Relaxed surfaces of ScNbO4 (C2/m)

Miller indices refer to the conventional cell with roughly a = 13.0 Å, b = 3.8 Å, c = 6.8 Å, beta = 107.5°. A slab's termination, or an adsorbate's site, needn't be the most stable one. Unless it was free, the lattice is the bulk crystal's, which may come from another functional.

A (001) slab with H2O added as an adsorbate (H2Nb8O33Sc8), relaxed in r2SCAN with the first 24 atoms held:
51
Lattice="1.9503 6.4354 0 -7.8013 0 0 0 0 26.2444" pbc="T T F"
O -3.901 0.139 6.169
O 0 0.139 6.169
O -3.901 3.924 6.292
O 0 3.924 6.292
O -5.851 2.288 6.51
O -1.95 2.288 6.51
Sc -5.851 4.554 6.614
Sc -1.95 4.554 6.614
Nb -3.901 1.883 6.796
Nb 0 1.883 6.796
O -3.901 1.747 8.589
O 0 1.747 8.589
O -5.851 4.674 8.616
O -1.95 4.674 8.616
Nb -5.851 4.567 10.423
Nb -1.95 4.567 10.423
Sc -3.901 1.942 10.587
Sc 0 1.942 10.587
O -3.901 4.157 10.566
O 0 4.157 10.566
O -5.851 2.507 10.926
O -1.95 2.507 10.926
O -5.851 6.359 10.994
O -1.95 6.359 10.994
O -1.951 4.49 12.743
O -3.901 1.907 12.814
O 0 1.905 12.825
O -5.851 4.494 12.76
Sc -5.853 2.475 13.147
O -5.85 0.257 13.196
O -1.951 0.26 13.181
Sc -1.948 2.47 13.15
Nb -1.95 6.282 13.311
Nb -5.853 6.28 13.357
O -5.857 2.686 15.143
O -1.935 6.161 15.119
O -1.94 2.675 15.152
O -5.866 6.172 15.159
Nb -5.847 2.51 16.928
Nb -1.949 2.531 16.941
Sc -1.945 6.287 17.104
O -3.895 2.138 17.209
O 0 2.108 17.233
Sc -5.834 6.314 17.217
O -5.825 0.486 17.417
O -1.976 0.504 17.488
O -5.849 4.229 17.613
O -1.932 4.271 17.59
H -6.046 5.157 19.461
O 1.73 6.125 19.52
H 0.79 6.348 19.539

A (001) slab with H2O added as an adsorbate (H2Nb8O33Sc8), relaxed in r2SCAN with the first 24 atoms held:
51
Lattice="1.9503 6.4354 0 -7.8013 0 0 0 0 26.2444" pbc="T T F"
O -3.901 0.139 6.169
O 0 0.139 6.169
O -3.901 3.924 6.292
O 0 3.924 6.292
O -5.851 2.288 6.51
O -1.95 2.288 6.51
Sc -5.851 4.554 6.614
Sc -1.95 4.554 6.614
Nb -3.901 1.883 6.796
Nb 0 1.883 6.796
O -3.901 1.747 8.589
O 0 1.747 8.589
O -5.851 4.674 8.616
O -1.95 4.674 8.616
Nb -5.851 4.567 10.423
Nb -1.95 4.567 10.423
Sc -3.901 1.942 10.587
Sc 0 1.942 10.587
O -3.901 4.157 10.566
O 0 4.157 10.566
O -5.851 2.507 10.926
O -1.95 2.507 10.926
O -5.851 6.359 10.994
O -1.95 6.359 10.994
O -1.951 4.492 12.743
O -3.904 1.914 12.819
O 0.003 1.919 12.823
O -5.851 4.489 12.751
O -5.85 0.26 13.18
O -1.952 0.265 13.151
Sc -5.849 2.479 13.193
Sc -1.952 2.476 13.156
Nb -5.853 6.288 13.302
Nb -1.949 6.286 13.306
O -5.878 6.186 15.104
O -1.925 6.166 15.113
O -5.825 2.637 15.204
O -1.984 2.673 15.158
Nb -1.963 2.532 16.95
Nb -5.863 2.525 17.011
Sc -5.855 6.316 17.094
Sc -1.951 6.285 17.103
O -0.011 2.134 17.225
O -3.897 2.13 17.293
O -5.848 0.458 17.388
O -1.957 0.498 17.451
O -5.87 4.327 17.553
O -1.954 4.275 17.596
H -5.823 3.493 19.449
O -5.802 2.525 19.502
H -4.883 2.313 19.693

A (001) slab with NH3 added as an adsorbate (H3NNb8O32Sc8), relaxed in r2SCAN with the first 24 atoms held:
52
Lattice="1.9503 6.4354 0 -7.8013 0 0 0 0 26.2444" pbc="T T F"
O -3.901 0.139 6.169
O 0 0.139 6.169
O -3.901 3.924 6.292
O 0 3.924 6.292
O -5.851 2.288 6.51
O -1.95 2.288 6.51
Sc -5.851 4.554 6.614
Sc -1.95 4.554 6.614
Nb -3.901 1.883 6.796
Nb 0 1.883 6.796
O -3.901 1.747 8.589
O 0 1.747 8.589
O -5.851 4.674 8.616
O -1.95 4.674 8.616
Nb -5.851 4.567 10.423
Nb -1.95 4.567 10.423
Sc -3.901 1.942 10.587
Sc 0 1.942 10.587
O -3.901 4.157 10.566
O 0 4.157 10.566
O -5.851 2.507 10.926
O -1.95 2.507 10.926
O -5.851 6.359 10.994
O -1.95 6.359 10.994
O -1.951 4.49 12.741
O -3.901 1.91 12.815
O -0.002 1.906 12.824
O -5.852 4.495 12.764
Sc -5.855 2.476 13.145
Sc -1.948 2.471 13.149
O -5.85 0.259 13.186
O -1.953 0.262 13.191
Nb -1.952 6.283 13.307
Nb -5.851 6.281 13.361
O -5.876 2.668 15.144
O -1.954 6.158 15.117
O -1.935 2.693 15.154
O -5.852 6.181 15.16
Nb -5.859 2.513 16.93
Nb -1.954 2.534 16.94
Sc -1.954 6.288 17.096
O -3.903 2.143 17.211
Sc -5.86 6.297 17.241
O -0.009 2.12 17.265
O -5.828 0.493 17.46
O -1.984 0.504 17.453
O -5.861 4.235 17.602
O -1.951 4.272 17.612
N -5.861 6.31 19.597
H -5.022 5.839 19.912
H 1.138 5.783 19.919
H -0.039 0.798 20.008

A (001) slab with NH3 added as an adsorbate (H3NNb8O32Sc8), relaxed in r2SCAN with the first 24 atoms held:
52
Lattice="1.9503 6.4354 0 -7.8013 0 0 0 0 26.2444" pbc="T T F"
O -3.901 0.139 6.169
O 0 0.139 6.169
O -3.901 3.924 6.292
O 0 3.924 6.292
O -5.851 2.288 6.51
O -1.95 2.288 6.51
Sc -5.851 4.554 6.614
Sc -1.95 4.554 6.614
Nb -3.901 1.883 6.796
Nb 0 1.883 6.796
O -3.901 1.747 8.589
O 0 1.747 8.589
O -5.851 4.674 8.616
O -1.95 4.674 8.616
Nb -5.851 4.567 10.423
Nb -1.95 4.567 10.423
Sc -3.901 1.942 10.587
Sc 0 1.942 10.587
O -3.901 4.157 10.566
O 0 4.157 10.566
O -5.851 2.507 10.926
O -1.95 2.507 10.926
O -5.851 6.359 10.994
O -1.95 6.359 10.994
O -1.95 4.491 12.742
O -3.903 1.917 12.824
O 0.004 1.92 12.818
O -5.849 4.488 12.751
O -1.952 0.267 13.146
O -5.847 0.258 13.174
Sc -5.85 2.48 13.209
Sc -1.95 2.477 13.157
Nb -5.851 6.291 13.29
Nb -1.948 6.287 13.302
O -5.877 6.201 15.092
O -1.921 6.161 15.11
O -5.844 2.61 15.216
O -1.95 2.675 15.165
Nb -5.842 2.545 17.039
Nb -1.948 2.532 16.957
Sc -5.842 6.324 17.073
Sc -1.949 6.285 17.096
O -3.887 2.131 17.277
O -0.003 2.136 17.274
O -5.839 0.435 17.412
O -1.951 0.502 17.462
O -5.851 4.345 17.518
O -1.942 4.272 17.621
N -5.833 2.459 19.491
H -6.664 2.935 19.816
H -5.025 2.982 19.804
H -5.803 1.528 19.886
